Relaxed structures from a DFT study of these cases:
- Fe on In's site with added H near the interface of amorphous Al2O3 on bixbyite In2O3(001)
- Fe on In's site near the interface of amorphous Al2O3 on bixbyite In2O3(001)

They can include metastable forms and reference structures, such as a clean host or a free molecule. Learned potentials proposed many of the starting structures, and made any amorphous part.

A periodic cell (Al44FeHIn47O138, charge +4), relaxed in r2SCAN:
231
Lattice="10.1571 0 0 0 10.1571 0 0 0 26.5713" pbc="T T T"
O 6.738 4.163 0.044
O 8.812 6.342 0.017
O 2.225 4.547 0.109
O 3.938 9.36 0.296
In 0.28 4.953 0.984
In 2.646 7.746 0.985
In 0.248 9.821 1.068
In 8.016 2.738 1.186
In 2.79 2.79 1.163
In 5.361 5.43 1.239
In 7.688 7.757 1.229
In 5.269 0.518 1.305
O 9.358 1.25 2.081
O 1.252 6.429 2.128
O 6.358 9.103 2.141
O 4.294 3.998 2.204
O 4.037 6.777 2.324
O 1.752 9.158 2.419
O 3.691 1.33 2.546
O 8.86 4.181 2.495
O 6.812 6.323 2.521
O 9.13 8.676 2.508
O 6.554 1.747 2.575
O 1.444 3.649 2.574
In 7.871 0.148 3.35
In 2.718 5.233 3.319
In 10.061 2.724 3.678
In 0.526 7.756 3.68
In 5.552 7.754 3.678
In 4.968 2.67 3.77
In 2.691 0.168 4
In 7.847 5.23 4.066
O 4.042 8.734 4.742
O 1.402 1.755 4.835
O 6.489 3.687 4.824
O 8.799 1.314 4.859
O 3.698 4.137 4.909
O 1.768 6.348 4.877
O 9.147 6.816 4.859
O 6.826 9.201 4.854
O 6.368 6.441 5.247
O 1.289 9.135 5.218
O 4.131 1.347 5.283
O 9.27 4.048 5.289
In 0.194 0.546 6.21
In 7.811 2.705 6.227
In 5.254 4.91 6.247
In 2.729 7.787 6.194
In 7.777 7.787 6.22
In 5.261 9.976 6.204
In 2.734 2.718 6.259
In 0.204 5.591 6.253
O 9.2 9.174 7.133
O 6.362 1.377 7.183
O 4.129 6.446 7.205
O 1.307 4.068 7.311
O 3.677 9.215 7.538
O 1.732 1.307 7.597
O 6.841 4.134 7.561
O 1.387 6.849 7.633
O 6.448 8.753 7.626
O 9.127 1.758 7.676
O 4.044 3.692 7.715
O 8.815 6.407 7.698
In 7.767 0.176 8.397
In 2.693 5.274 8.458
In 10.032 7.915 8.648
In 4.902 7.796 8.742
In 0.496 2.702 8.81
In 5.598 2.696 8.781
In 2.714 0.172 9.094
In 7.797 5.21 9.105
O 4.019 1.756 9.93
O 6.457 6.825 9.852
O 1.348 8.748 9.895
O 8.756 9.135 9.908
O 6.821 1.257 9.956
O 9.251 3.704 10.034
O 3.662 6.351 9.969
O 1.534 4.275 10.195
O 6.424 4.044 10.312
O 4.112 9.148 10.306
O 1.269 1.348 10.359
O 9.084 6.148 10.733
In 5.178 0.561 11.345
In 7.835 2.682 11.281
In 5.277 5.573 11.293
In 2.72 7.804 11.274
In 7.626 7.93 11.293
In 0.138 9.977 11.339
In 2.675 2.662 11.365
Fe 0.225 4.795 11.412
H 8.478 5.785 11.424
O 4.136 4.017 12.158
O 1.112 6.206 12.258
O 6.221 9.157 12.284
O 9.191 1.378 12.399
O 8.984 4.234 12.516
O 6.435 1.846 12.629
O 1.287 3.672 12.645
O 6.882 6.311 12.56
O 9.076 8.772 12.641
O 4.028 6.854 12.672
O 1.68 9.062 12.665
O 3.588 1.29 12.847
In 2.716 5.255 13.356
In 7.655 0.154 13.479
In 0.384 7.668 13.804
In 4.905 2.737 13.868
In 10.021 2.723 13.943
In 5.46 7.759 13.986
In 7.878 5.322 14.178
In 2.521 0.037 14.297
O 3.769 4.247 14.798
O 8.9 6.989 14.889
O 6.957 8.952 14.884
O 6.705 3.585 15.047
O 4.12 9.054 15.029
O 1.062 1.419 15.085
O 8.669 1.146 15.203
O 5.792 1.243 15.176
O 6.071 6.134 15.216
O 2.041 6.325 15.173
O 9.33 4.178 15.309
O 1.053 8.92 15.419
Al 7.235 2.018 15.783
Al 7.98 8.086 15.963
Al 4.745 0.176 16.093
Al 10.111 0.179 16.113
Al 6.002 4.738 16.247
O 3.327 1.207 16.293
Al 3.029 4.944 16.271
O 1.569 3.896 16.415
Al 1.644 7.339 16.639
Al 0.018 4.783 16.747
Al 1.888 2.117 16.759
O 9.096 9.075 16.94
O 4.599 4.109 17.115
O 0.105 6.515 17.222
O 7.015 7.594 17.343
O 7.452 4.868 17.36
O 0.587 1.108 17.542
O 7.268 2.091 17.538
O 2.907 6.201 17.569
O 5.583 9.928 17.555
O 1.409 8.552 17.976
Al 7.975 3.475 18.433
O 9.744 3.952 18.357
Al 7.493 6.296 18.392
Al 9.82 8.121 18.361
O 2.393 2.823 18.502
Al 5.841 8.354 18.532
Al 4.122 3.229 18.562
Al 6.497 0.834 18.692
O 4.128 8.112 18.957
Al 0.704 0.716 19.283
Al 3.569 6.36 19.304
O 6.057 6.564 19.336
Al 2.541 8.749 19.291
O 4.985 1.849 19.373
Al 1.05 3.584 19.443
O 8.789 6.934 19.454
O 6.803 9.415 19.584
O 9.716 9.518 19.631
O 6.87 3.968 19.702
O 4.166 4.599 19.666
O 2.411 0.281 19.757
O 7.684 1.473 19.988
O 2.081 7.26 20.138
O 0.256 2.182 20.224
O 1.769 4.731 20.59
Al 5.838 5.31 20.598
Al 8.202 9.86 20.645
Al 3.888 1.017 20.746
Al 6.444 2.566 20.852
O 4.274 6.306 21.2
Al 8.415 6.78 21.243
O 3.045 2.436 21.525
Al 3.561 4.242 21.46
Al 1.46 6.284 21.481
Al 9.257 2.291 21.623
O 5.522 1.193 21.689
O 5.37 3.915 21.764
O 7.111 5.744 21.832
O 7.862 8.391 21.8
O 3.691 9.473 21.762
O 9.089 0.558 22.046
O 7.739 3.025 22.016
O 9.898 6.114 21.987
Al 3.918 7.718 22.171
O 0.121 3.375 22.654
O 2.281 7.302 22.761
Al 1.836 2.8 22.889
O 1.442 0.919 22.964
Al 6.787 4.164 23.031
O 2.699 4.511 23.017
Al 2.899 10.134 23.186
Al 6.977 8.312 23.344
Al 10.101 0.054 23.397
Al 5.706 1.133 23.416
Al 9.782 4.959 23.41
O 5.223 7.789 23.466
O 0.026 8.543 23.962
O 6.888 10.01 24.012
O 4.106 0.864 24.121
O 6.246 2.659 24.087
O 8.169 4.723 24.147
O 5.479 5.17 24.315
O 0.773 5.797 24.527
O 7.826 7.295 24.496
Al 1.677 7.626 24.488
O 2.526 9.234 24.614
O 1.753 2.993 24.672
O 9.487 1.036 24.811
Al 2.396 4.791 24.878
Al 4.847 6.796 24.909
O 4.562 4.366 25.204
O 3.139 6.654 25.272
Al 7.901 0.408 25.383
Al 9.372 7.771 25.407
Al 7.459 5.684 25.495
Al 0.521 2.169 25.587
Al 3.252 0.378 25.726
Al 5.693 2.897 25.732
O 6.01 6.758 26.284
O 0.87 8.022 26.302
O 8.555 9.185 26.337
O 6.891 1.434 26.394
O 1.644 1.077 26.543
O 4.312 1.925 26.459
O 9.699 3.243 26.541

A periodic cell (Al44FeHIn47O138, charge +4), relaxed in r2SCAN:
231
Lattice="10.1571 0 0 0 10.1571 0 0 0 26.5713" pbc="T T T"
O 6.742 4.17 0.039
O 8.82 6.35 0.016
O 2.23 4.545 0.107
O 3.948 9.364 0.291
In 0.289 4.952 0.992
In 2.657 7.751 0.984
In 0.258 9.829 1.07
In 8.023 2.742 1.187
In 2.8 2.793 1.168
In 5.371 5.436 1.24
In 7.7 7.763 1.234
In 5.277 0.52 1.306
O 9.367 1.257 2.083
O 1.267 6.432 2.123
O 6.366 9.106 2.145
O 4.306 4 2.202
O 4.047 6.782 2.324
O 1.765 9.163 2.415
O 3.7 1.332 2.546
O 8.871 4.181 2.493
O 6.823 6.325 2.516
O 9.144 8.686 2.502
O 6.564 1.75 2.574
O 1.454 3.651 2.58
In 2.731 5.237 3.322
In 7.881 0.151 3.354
In 10.071 2.719 3.688
In 0.541 7.759 3.672
In 5.563 7.754 3.684
In 4.98 2.672 3.771
In 2.702 0.169 4.003
In 7.857 5.229 4.063
O 4.051 8.735 4.747
O 1.408 1.743 4.84
O 6.503 3.683 4.827
O 9.16 6.818 4.825
O 8.811 1.303 4.871
O 3.714 4.139 4.908
O 1.783 6.354 4.876
O 6.841 9.201 4.857
O 6.383 6.441 5.239
O 1.298 9.132 5.214
O 4.145 1.347 5.281
O 9.277 4.043 5.286
In 0.199 0.518 6.229
In 2.743 2.716 6.249
In 7.821 2.702 6.236
In 5.276 4.912 6.246
In 0.211 5.599 6.239
In 2.731 7.796 6.206
In 7.807 7.79 6.215
In 5.274 9.973 6.207
O 6.375 1.367 7.19
O 4.152 6.455 7.197
O 9.233 9.14 7.185
O 1.321 4.071 7.287
O 3.691 9.219 7.543
O 1.744 1.311 7.596
O 6.843 4.126 7.578
O 8.794 6.385 7.615
O 1.393 6.843 7.641
O 6.459 8.743 7.626
O 9.132 1.749 7.684
O 4.053 3.691 7.708
In 7.787 0.147 8.399
In 2.718 5.287 8.425
In 0.503 2.718 8.777
In 5.597 2.694 8.778
In 4.921 7.801 8.751
In 10.016 7.804 8.753
In 2.719 0.178 9.093
In 7.822 5.234 9.103
O 6.82 1.245 9.944
O 4.015 1.762 9.949
O 6.486 6.817 9.87
O 1.358 8.792 9.886
O 8.752 9.146 9.948
O 9.249 3.745 9.999
O 3.68 6.36 9.953
O 1.545 4.309 10.15
O 6.439 4.045 10.328
O 4.116 9.146 10.313
O 1.253 1.391 10.357
O 9.38 6.267 10.405
In 7.84 2.65 11.22
Fe 0.203 4.95 11.193
In 5.185 0.54 11.341
In 5.264 5.577 11.281
In 2.696 7.802 11.267
In 7.716 7.834 11.318
In 0.146 9.996 11.324
In 2.639 2.675 11.378
H 8.158 5.138 12.028
O 4.093 4.032 12.14
O 1.166 6.333 12.194
O 6.262 9.124 12.267
O 9.197 1.452 12.409
O 8.865 4.532 12.374
O 6.44 1.851 12.614
O 1.171 3.739 12.606
O 6.916 6.244 12.562
O 4.045 6.86 12.669
O 9.095 8.802 12.656
O 1.688 9.121 12.662
O 3.58 1.315 12.854
In 2.67 5.274 13.323
In 7.654 0.158 13.461
In 4.9 2.759 13.847
In 0.408 7.68 13.787
In 10.063 2.705 13.968
In 5.445 7.787 13.979
In 2.529 0.046 14.294
In 7.854 5.382 14.307
O 3.739 4.259 14.768
O 8.905 7.048 14.906
O 6.945 8.976 14.888
O 4.118 9.069 15.037
O 1.079 1.414 15.105
O 6.699 3.606 15.057
O 8.675 1.162 15.196
O 5.782 1.263 15.166
O 6.026 6.153 15.24
O 2.018 6.326 15.165
O 9.354 4.198 15.266
O 1.056 8.92 15.427
Al 7.228 2.025 15.774
Al 7.98 8.139 15.977
Al 4.748 0.192 16.097
Al 10.126 0.182 16.125
Al 3.011 4.954 16.248
O 3.335 1.217 16.32
Al 5.972 4.744 16.262
O 1.563 3.892 16.408
Al 1.629 7.35 16.632
Al 0.024 4.787 16.741
Al 1.896 2.121 16.781
O 9.097 9.105 16.96
O 4.57 4.106 17.103
O 0.095 6.517 17.219
O 7.45 4.876 17.347
O 7.026 7.607 17.344
O 7.262 2.099 17.529
O 0.589 1.116 17.553
O 2.891 6.204 17.558
O 5.591 9.931 17.551
O 1.404 8.556 17.979
O 9.738 3.955 18.345
Al 7.97 3.476 18.429
Al 7.504 6.304 18.388
Al 9.82 8.134 18.375
O 2.385 2.834 18.508
Al 5.842 8.356 18.537
Al 4.112 3.234 18.562
Al 6.494 0.841 18.691
O 4.124 8.11 18.947
Al 0.703 0.726 19.294
Al 3.546 6.362 19.297
O 6.07 6.575 19.333
Al 2.542 8.757 19.29
O 4.981 1.856 19.368
Al 1.042 3.596 19.445
O 8.796 6.941 19.456
O 6.798 9.425 19.589
O 9.716 9.529 19.642
O 6.867 3.981 19.692
O 4.165 4.611 19.656
O 2.412 0.288 19.757
O 7.682 1.487 19.978
O 2.074 7.27 20.137
O 0.251 2.195 20.228
O 1.768 4.746 20.582
Al 5.837 5.324 20.593
Al 8.198 9.871 20.65
Al 3.891 1.025 20.747
Al 6.445 2.58 20.849
O 4.271 6.315 21.193
Al 8.416 6.789 21.247
O 3.046 2.447 21.519
Al 3.563 4.252 21.457
Al 1.462 6.294 21.487
Al 9.259 2.304 21.632
O 5.526 1.204 21.686
O 5.37 3.925 21.756
O 7.109 5.754 21.83
O 7.864 8.4 21.801
O 3.696 9.481 21.758
O 9.085 0.571 22.048
O 7.74 3.041 22.009
O 9.898 6.122 21.989
Al 3.923 7.725 22.171
O 0.125 3.385 22.656
O 2.286 7.313 22.761
Al 1.84 2.808 22.887
O 1.444 0.925 22.954
Al 6.786 4.175 23.031
O 2.697 4.522 23.01
Al 2.901 10.14 23.184
Al 6.981 8.32 23.347
Al 10.104 0.062 23.395
Al 5.71 1.141 23.415
Al 9.785 4.968 23.414
O 5.228 7.795 23.464
O 0.031 8.55 23.96
O 6.892 10.018 24.011
O 4.109 0.873 24.115
O 6.251 2.666 24.083
O 8.17 4.732 24.145
O 5.472 5.173 24.303
O 0.779 5.803 24.526
O 7.833 7.303 24.495
Al 1.682 7.633 24.491
O 2.531 9.243 24.613
O 1.761 2.996 24.668
O 9.494 1.044 24.808
Al 2.403 4.795 24.878
Al 4.851 6.799 24.907
O 4.56 4.366 25.194
O 3.144 6.659 25.271
Al 7.908 0.416 25.383
Al 9.378 7.781 25.409
Al 7.467 5.692 25.499
Al 0.529 2.175 25.588
Al 3.26 0.386 25.725
Al 5.697 2.904 25.73
O 6.016 6.759 26.278
O 0.877 8.029 26.298
O 8.561 9.193 26.335
O 6.898 1.443 26.391
O 1.651 1.083 26.542
O 4.319 1.928 26.456
O 9.704 3.25 26.536

A periodic cell (Al44FeHIn47O138, charge +4), relaxed in r2SCAN:
231
Lattice="10.1571 0 0 0 10.1571 0 0 0 26.5713" pbc="T T T"
O 6.726 4.157 0.036
O 8.806 6.334 0.015
O 2.215 4.537 0.103
O 3.929 9.357 0.297
In 0.271 4.95 0.979
In 2.637 7.748 0.981
In 0.237 9.824 1.062
In 8.008 2.739 1.179
In 2.779 2.788 1.163
In 5.351 5.43 1.234
In 7.68 7.758 1.223
In 5.257 0.519 1.304
O 9.351 1.258 2.078
O 1.244 6.431 2.119
O 6.349 9.105 2.133
O 4.28 4.002 2.199
O 4.025 6.78 2.319
O 1.743 9.165 2.413
O 3.678 1.334 2.544
O 8.849 4.186 2.484
O 6.798 6.329 2.505
O 9.12 8.69 2.492
O 6.541 1.753 2.568
O 1.432 3.651 2.573
In 7.863 0.16 3.341
In 2.701 5.242 3.314
In 10.045 2.735 3.68
In 0.517 7.769 3.664
In 5.529 7.768 3.667
In 4.955 2.677 3.765
In 2.671 0.183 4
In 7.832 5.245 4.05
O 4.023 8.753 4.738
O 1.382 1.768 4.843
O 6.474 3.704 4.805
O 9.129 6.838 4.806
O 6.805 9.228 4.841
O 8.781 1.326 4.86
O 3.678 4.15 4.902
O 1.755 6.367 4.873
O 6.347 6.464 5.221
O 1.265 9.153 5.211
O 4.111 1.367 5.281
O 9.252 4.063 5.281
In 0.173 0.556 6.222
In 7.789 2.727 6.22
In 5.229 4.939 6.22
In 0.176 5.624 6.234
In 2.701 7.816 6.195
In 7.768 7.824 6.187
In 5.244 9.997 6.198
In 2.712 2.738 6.257
O 6.343 1.398 7.181
O 4.117 6.481 7.19
O 9.186 9.192 7.154
O 1.289 4.106 7.307
O 6.786 4.159 7.534
O 3.653 9.25 7.532
O 1.706 1.343 7.611
O 8.754 6.441 7.574
O 1.359 6.873 7.636
O 6.427 8.778 7.615
O 9.105 1.787 7.677
O 4.012 3.717 7.712
In 7.751 0.195 8.397
In 2.685 5.312 8.43
In 4.88 7.84 8.737
In 9.984 7.886 8.692
In 5.575 2.728 8.769
In 0.462 2.757 8.792
In 7.716 5.31 9.029
In 2.695 0.205 9.093
O 6.828 1.323 9.945
O 4.001 1.78 9.939
O 9.138 3.877 9.871
O 3.647 6.38 9.947
O 6.444 6.871 9.851
O 1.328 8.825 9.875
O 8.726 9.193 9.931
O 1.43 4.321 10.241
O 6.383 4.091 10.297
O 9.301 6.407 10.325
O 4.088 9.171 10.307
O 1.23 1.442 10.387
Fe 10.146 5.068 11.034
In 7.838 2.775 11.247
In 5.201 0.563 11.316
In 5.256 5.611 11.268
In 2.658 7.805 11.253
In 7.704 7.849 11.305
In 0.12 10.019 11.321
In 2.661 2.671 11.391
O 4.068 4.062 12.136
O 1.156 6.274 12.227
O 6.265 9.159 12.244
O 9.169 4.385 12.336
O 9.181 1.456 12.418
O 6.445 1.89 12.595
O 6.867 6.308 12.564
O 4.052 6.913 12.645
O 9.088 8.805 12.642
O 1.671 9.127 12.649
H 0.786 4.073 12.721
O 3.611 1.302 12.847
O 1.473 3.49 13.094
In 2.787 5.35 13.39
In 7.636 0.162 13.453
In 4.919 2.747 13.844
In 0.395 7.661 13.753
In 5.513 7.754 13.951
In 9.976 2.531 14.117
In 7.923 5.328 14.132
In 2.565 10.153 14.28
O 3.95 4.355 14.809
O 8.934 6.978 14.871
O 6.987 8.951 14.874
O 6.749 3.564 15.015
O 4.158 9.031 15.016
O 5.8 1.226 15.138
O 8.67 1.113 15.225
O 1.09 1.276 15.157
O 2.076 6.244 15.206
O 6.165 6.156 15.214
O 9.368 4.166 15.251
O 1.109 8.813 15.432
Al 7.223 1.993 15.787
Al 7.978 8.041 15.949
Al 4.774 0.155 16.079
Al 0.032 0.057 16.173
Al 5.984 4.718 16.181
O 3.368 1.187 16.312
Al 3.063 4.905 16.28
O 1.61 3.824 16.389
Al 1.661 7.295 16.639
Al 0.059 4.736 16.72
Al 1.92 2.054 16.808
O 9.111 9.004 16.943
O 4.626 4.064 17.126
O 0.132 6.454 17.221
O 7.443 4.835 17.329
O 7.017 7.577 17.344
O 7.269 2.064 17.538
O 5.618 9.914 17.535
O 0.608 1.045 17.581
O 2.945 6.169 17.577
O 1.401 8.503 17.986
O 9.756 3.898 18.319
Al 7.973 3.462 18.408
Al 7.454 6.251 18.374
Al 9.818 8.053 18.372
O 2.404 2.79 18.514
Al 5.842 8.345 18.514
Al 4.136 3.198 18.572
Al 6.504 0.809 18.698
O 4.132 8.124 18.944
Al 0.693 0.668 19.322
Al 3.641 6.351 19.296
O 5.993 6.51 19.291
Al 2.535 8.714 19.297
O 4.99 1.813 19.378
Al 1.049 3.548 19.441
O 8.758 6.879 19.443
O 6.795 9.384 19.589
O 9.709 9.462 19.645
O 6.88 3.942 19.694
O 4.165 4.564 19.679
O 2.402 0.243 19.774
O 7.685 1.437 19.994
O 2.112 7.218 20.141
O 0.25 2.153 20.231
O 1.757 4.685 20.595
Al 5.837 5.276 20.598
Al 8.194 9.827 20.652
Al 3.892 0.982 20.753
Al 6.449 2.538 20.852
O 4.296 6.292 21.198
Al 8.419 6.75 21.242
O 3.048 2.402 21.531
Al 3.558 4.203 21.455
Al 1.476 6.244 21.483
Al 9.254 2.266 21.63
O 5.526 1.167 21.692
O 5.372 3.885 21.762
O 7.112 5.718 21.818
O 7.86 8.361 21.799
O 3.695 9.454 21.767
O 9.087 0.531 22.047
O 7.737 3.002 22.017
O 9.904 6.091 21.98
Al 3.919 7.698 22.168
O 0.115 3.351 22.66
O 2.284 7.282 22.76
Al 1.832 2.78 22.887
O 1.438 0.9 22.963
Al 6.784 4.141 23.032
O 2.692 4.497 23.005
Al 2.896 10.116 23.187
Al 6.974 8.296 23.344
Al 10.1 0.035 23.4
Al 5.702 1.115 23.419
Al 9.779 4.941 23.408
O 5.223 7.774 23.464
O 0.024 8.523 23.958
O 6.886 9.994 24.01
O 4.101 0.851 24.122
O 6.243 2.641 24.087
O 8.163 4.71 24.142
O 5.467 5.153 24.302
O 0.77 5.779 24.523
O 7.825 7.28 24.493
Al 1.674 7.609 24.484
O 2.521 9.22 24.615
O 1.756 2.978 24.669
O 9.484 1.025 24.808
Al 2.395 4.776 24.873
Al 4.841 6.779 24.902
O 4.55 4.349 25.191
O 3.135 6.638 25.267
Al 7.896 0.401 25.38
Al 9.368 7.76 25.406
Al 7.456 5.674 25.493
Al 0.515 2.163 25.582
Al 3.243 0.371 25.725
Al 5.683 2.888 25.729
O 6.004 6.747 26.273
O 0.864 8.011 26.297
O 8.55 9.177 26.329
O 6.885 1.426 26.391
O 1.634 1.07 26.539
O 4.302 1.92 26.456
O 9.691 3.24 26.529

A periodic cell (Al44FeHIn47O138, charge +1, net moment 5 μB), relaxed in r2SCAN:
231
Lattice="10.1571 0 0 0 10.1571 0 0 0 26.5713" pbc="T T T"
O 6.492 4.02 0.122
O 1.972 4.529 0.26
O 3.882 9.473 0.342
In 2.683 7.767 0.93
In 0.218 9.825 1.048
In 7.882 2.691 1.103
In 0.089 4.966 1.057
In 7.603 7.751 1.121
In 5.297 0.574 1.233
In 2.711 2.789 1.211
In 5.349 5.429 1.239
O 9.321 1.234 2.087
O 1.193 6.436 2.141
O 6.316 9.096 2.123
O 4.203 4.036 2.226
O 4.008 6.791 2.324
O 1.72 9.165 2.407
O 3.667 1.341 2.536
O 8.747 4.134 2.479
O 6.796 6.337 2.521
O 9.073 8.647 2.47
O 6.51 1.74 2.62
O 1.38 3.629 2.667
In 7.831 0.119 3.306
In 2.656 5.243 3.294
In 0.48 7.762 3.646
In 5.524 7.76 3.645
In 4.919 2.678 3.747
In 9.98 2.679 3.656
In 2.665 0.157 3.968
In 7.798 5.224 4.05
O 4.014 8.726 4.74
O 1.356 1.718 4.823
O 6.443 3.682 4.824
O 6.795 9.192 4.848
O 8.744 1.281 4.856
O 3.655 4.14 4.908
O 1.732 6.348 4.876
O 9.113 6.806 4.852
O 6.327 6.438 5.243
O 1.258 9.114 5.209
O 4.098 1.337 5.273
O 9.215 4.037 5.271
In 0.162 0.526 6.188
In 2.694 2.706 6.22
In 7.777 2.692 6.21
In 5.216 4.896 6.228
In 0.176 5.577 6.224
In 2.696 7.77 6.181
In 7.74 7.776 6.205
In 5.23 9.966 6.185
O 9.17 9.156 7.119
O 6.334 1.363 7.176
O 1.275 4.05 7.241
O 4.1 6.432 7.194
O 3.647 9.2 7.53
O 1.714 1.284 7.583
O 9.109 1.733 7.648
O 6.81 4.125 7.55
O 1.361 6.823 7.633
O 6.416 8.749 7.62
O 4.026 3.662 7.687
O 8.785 6.401 7.686
In 7.745 0.17 8.383
In 2.683 5.233 8.446
In 10.01 7.904 8.629
In 4.863 7.786 8.735
In 0.494 2.695 8.771
In 5.579 2.692 8.767
In 2.69 0.159 9.088
In 7.763 5.208 9.094
O 6.422 6.822 9.829
O 6.812 1.26 9.947
O 4.018 1.728 9.913
O 9.185 3.696 9.922
O 1.319 8.741 9.876
O 8.734 9.131 9.891
O 3.645 6.364 9.953
O 1.663 4.163 10.054
O 6.384 4.045 10.305
O 4.08 9.139 10.309
O 1.254 1.339 10.352
O 9 6.195 10.745
In 5.173 0.544 11.327
In 2.684 2.648 11.345
In 7.814 2.704 11.28
In 5.243 5.586 11.277
In 2.674 7.78 11.28
In 7.617 7.899 11.277
In 0.118 9.978 11.319
Fe 0.271 4.71 11.36
H 8.503 5.729 11.457
O 4.124 4.013 12.147
O 1.185 6.318 12.245
O 6.226 9.155 12.265
O 9.171 1.364 12.377
O 6.419 1.83 12.623
O 8.833 4.169 12.578
O 6.802 6.349 12.585
O 9.063 8.772 12.625
O 1.669 9.121 12.645
O 1.318 3.616 12.709
O 4.017 6.854 12.673
O 3.608 1.274 12.834
In 2.717 5.252 13.355
In 7.644 0.139 13.465
In 0.38 7.673 13.756
In 4.91 2.711 13.87
In 9.986 2.699 13.934
In 5.49 7.712 13.959
In 7.864 5.282 14.15
In 2.549 0.014 14.28
O 3.77 4.205 14.782
O 8.906 6.959 14.846
O 6.976 8.921 14.88
O 4.147 9.008 15.005
O 1.062 1.377 15.06
O 6.704 3.547 15.077
O 8.677 1.115 15.197
O 5.814 1.195 15.175
O 6.085 6.102 15.235
O 2.102 6.268 15.195
O 9.321 4.138 15.318
O 1.083 8.867 15.407
Al 7.244 1.982 15.79
Al 8.009 8.048 15.949
Al 4.777 0.109 16.085
Al 10.14 0.143 16.087
O 3.347 1.148 16.232
Al 6.036 4.718 16.271
Al 3.038 4.896 16.261
O 1.579 3.841 16.385
Al 1.656 7.283 16.636
Al 1.919 2.068 16.718
Al 0.037 4.747 16.715
O 9.135 9.043 16.919
O 4.62 4.064 17.093
O 0.098 6.482 17.173
O 7.065 7.565 17.343
O 7.475 4.846 17.385
O 0.636 1.053 17.517
O 7.29 2.041 17.547
O 2.84 6.1 17.597
O 5.581 9.869 17.572
O 1.464 8.482 17.994
O 9.764 3.909 18.307
O 2.45 2.764 18.445
Al 8.003 3.437 18.422
Al 7.603 6.292 18.4
Al 9.87 8.118 18.361
Al 4.173 3.182 18.549
Al 5.86 8.267 18.569
Al 6.508 0.789 18.711
O 4.141 7.965 18.947
Al 0.763 0.688 19.264
Al 1.099 3.571 19.347
Al 2.603 8.697 19.326
O 5.009 1.791 19.361
Al 3.353 6.2 19.369
O 6.218 6.576 19.392
O 8.912 6.931 19.443
O 4.289 4.552 19.637
O 6.823 9.383 19.59
O 9.747 9.518 19.6
O 2.465 0.249 19.742
O 6.931 3.897 19.713
O 7.72 1.434 20.017
O 0.309 2.175 20.16
O 1.886 4.863 20.242
O 2.104 7.307 20.273
Al 5.947 5.305 20.593
Al 8.241 9.819 20.651
Al 3.941 0.999 20.762
Al 6.5 2.555 20.909
O 4.294 6.253 21.2
Al 8.576 6.77 21.25
Al 3.698 4.233 21.409
O 3.108 2.467 21.496
Al 9.281 2.258 21.561
Al 1.67 6.158 21.623
O 5.549 1.212 21.721
O 7.316 5.665 21.731
O 5.455 3.933 21.779
O 7.909 8.359 21.79
O 3.75 9.488 21.761
O 9.18 0.526 22.006
O 10.062 6.106 21.994
O 7.773 2.938 22.093
Al 4.003 7.711 22.182
O 0.165 3.38 22.498
O 2.509 4.669 22.688
Al 1.845 2.85 22.811
O 2.408 7.347 22.844
O 1.504 0.968 22.938
Al 6.951 4.227 23.075
Al 2.947 10.146 23.191
Al 6.956 8.285 23.334
Al 0.016 0.071 23.39
Al 9.97 4.946 23.395
Al 5.745 1.179 23.467
O 5.232 7.729 23.479
O 0.123 8.567 23.946
O 6.914 10.013 23.972
O 4.122 0.917 24.113
O 6.181 2.722 24.156
O 8.447 4.66 24.163
O 6.136 5.38 24.165
O 7.962 7.368 24.431
Al 1.768 7.701 24.522
O 1.674 3.149 24.596
O 0.864 5.875 24.556
O 2.509 9.346 24.649
O 9.504 1.051 24.773
Al 4.846 6.359 24.877
Al 2.342 4.871 25.138
O 4.124 4.587 25.308
Al 7.505 5.786 25.251
Al 7.938 0.347 25.365
O 3.148 6.811 25.434
Al 9.464 7.765 25.383
Al 0.481 2.248 25.562
Al 5.286 3.27 25.563
Al 3.242 0.47 25.737
O 6.035 6.734 26.283
O 0.889 8.071 26.323
O 8.624 9.142 26.302
O 4.237 2.007 26.424
O 1.606 1.169 26.52
O 6.96 1.165 26.516
O 8.803 6.333 26.538
O 9.607 3.22 26.557
